Relaxed structures: P63/mmc V2AlC(0001) on P-6m2 WC(10-11)

6 cells of V2AlC(0001) on 4 of WC(10-11), with [11-20] along [1-210]; the film is strained by +1.3% and +0.9% in the plane and −0.7% along its normal. The learned potential PET-MAD placed the film on the substrate, for up to three pairs of terminations. DFT then relaxed up to 6 Å on each side of the interface, with the rest of the substrate held and the rest of the film rigid, and the same atoms of each slab alone.

The interface (12 Al, 40 C, 24 V and 28 W atoms), relaxed in r2SCAN+rVV10:
104
Lattice="2.9049 0 0 0 15.1547 0 0 0 38.4" pbc="T T F"
C 2.902 2.945 6.909
C 1.45 6.734 6.909
C 2.902 10.522 6.909
C 1.45 14.311 6.909
W 1.454 1.397 7.195
W 0.002 5.185 7.195
W 1.454 8.974 7.195
W 0.002 12.763 7.195
C 2.904 0.858 8.752
C 1.452 4.646 8.752
C 2.904 8.435 8.752
C 1.452 12.224 8.752
W 2.904 3.023 9.044
W 1.452 6.812 9.044
W 2.904 10.601 9.044
W 1.452 14.389 9.044
C 1.451 2.513 10.647
C 2.904 6.301 10.647
C 1.451 10.09 10.647
C 2.904 13.879 10.647
W 0 0.901 10.951
W 1.453 4.69 10.951
W 0 8.479 10.951
W 1.453 12.268 10.951
C 1.453 0.393 12.53
C 0 4.182 12.53
C 1.453 7.971 12.53
C 0 11.759 12.53
W 1.453 2.566 12.844
W 0 6.355 12.844
W 1.453 10.143 12.844
W 0 13.932 12.844
C 2.899 2.057 14.425
C 1.462 5.847 14.41
C 0.006 9.635 14.425
C 1.444 13.425 14.41
W 1.438 0.448 14.723
W 0.008 4.229 14.715
W 1.468 8.025 14.723
W 2.897 11.807 14.715
C 1.454 3.708 16.265
C 0.033 7.526 16.282
C 1.452 11.285 16.265
C 2.873 15.103 16.282
W 2.883 2.107 16.641
W 1.509 5.902 16.601
W 0.024 9.684 16.641
W 1.398 13.479 16.601
C 0.078 5.4 18.219
C 2.829 12.977 18.219
C 1.383 1.595 18.381
W 1.457 3.8 18.398
W 0.134 7.528 18.439
C 1.524 9.172 18.381
W 1.45 11.377 18.398
W 2.773 15.105 18.439
V 0.522 5.26 20.406
V 2.389 12.837 20.406
V 2.247 2.633 20.489
V 0.663 10.21 20.49
V 0.996 0.232 20.615
V 1.914 7.809 20.616
C 2.094 4.385 21.57
C 0.817 11.963 21.57
C 0.809 1.883 21.681
C 0.53 6.894 21.684
C 2.101 9.46 21.682
C 2.38 14.471 21.684
V 0.706 3.576 22.721
V 2.038 6.032 22.738
V 2.205 11.154 22.721
V 0.873 13.61 22.737
V 2.292 1.022 22.782
V 0.619 8.599 22.783
Al 0.729 0.162 24.898
Al 2.181 2.687 24.898
Al 0.729 5.213 24.898
Al 2.181 7.739 24.898
Al 0.729 10.265 24.898
Al 2.181 12.79 24.898
V 2.183 1.006 27.036
V 0.731 3.531 27.036
V 2.183 6.057 27.036
V 0.731 8.583 27.036
V 2.183 11.109 27.036
V 0.731 13.634 27.036
C 0.731 1.847 28.155
C 2.184 4.373 28.155
C 0.731 6.898 28.155
C 2.184 9.424 28.155
C 0.731 11.95 28.155
C 2.184 14.476 28.155
V 0.732 0.164 29.265
V 2.184 2.689 29.265
V 0.732 5.215 29.265
V 2.184 7.741 29.265
V 0.732 10.267 29.265
V 2.184 12.792 29.265
Al 2.188 1.001 31.461
Al 0.735 3.527 31.461
Al 2.188 6.052 31.461
Al 0.735 8.578 31.461
Al 2.188 11.104 31.461
Al 0.735 13.63 31.461

The strained slab of P63/mmc V2AlC(0001) alone (12 Al, 12 C and 24 V atoms), relaxed in r2SCAN+rVV10:
48
Lattice="2.9049 0 0 0 15.1547 0 0 0 24" pbc="T T F"
V 0.736 0.104 6.555
V 2.188 2.63 6.555
V 0.736 5.156 6.555
V 2.188 7.682 6.555
V 0.736 10.208 6.555
V 2.188 12.733 6.555
C 0.736 1.79 7.579
C 2.188 4.316 7.579
C 0.736 6.842 7.579
C 2.188 9.367 7.579
C 0.736 11.893 7.579
C 2.188 14.419 7.579
V 2.188 0.947 8.715
V 0.736 3.473 8.715
V 2.188 5.999 8.715
V 0.736 8.525 8.715
V 2.188 11.05 8.715
V 0.736 13.576 8.715
Al 0.736 0.1 10.873
Al 2.188 2.626 10.873
Al 0.736 5.152 10.873
Al 2.188 7.677 10.873
Al 0.736 10.203 10.873
Al 2.188 12.729 10.873
V 2.19 0.944 13.011
V 0.738 3.47 13.011
V 2.19 5.996 13.011
V 0.738 8.522 13.011
V 2.19 11.047 13.011
V 0.738 13.573 13.011
C 0.738 1.786 14.13
C 2.19 4.311 14.13
C 0.738 6.837 14.13
C 2.19 9.363 14.13
C 0.738 11.889 14.13
C 2.19 14.414 14.13
V 0.739 0.102 15.241
V 2.191 2.628 15.241
V 0.739 5.154 15.241
V 2.191 7.679 15.241
V 0.739 10.205 15.241
V 2.191 12.731 15.241
Al 2.194 0.94 17.437
Al 0.742 3.465 17.437
Al 2.194 5.991 17.437
Al 0.742 8.517 17.437
Al 2.194 11.043 17.437
Al 0.742 13.568 17.437
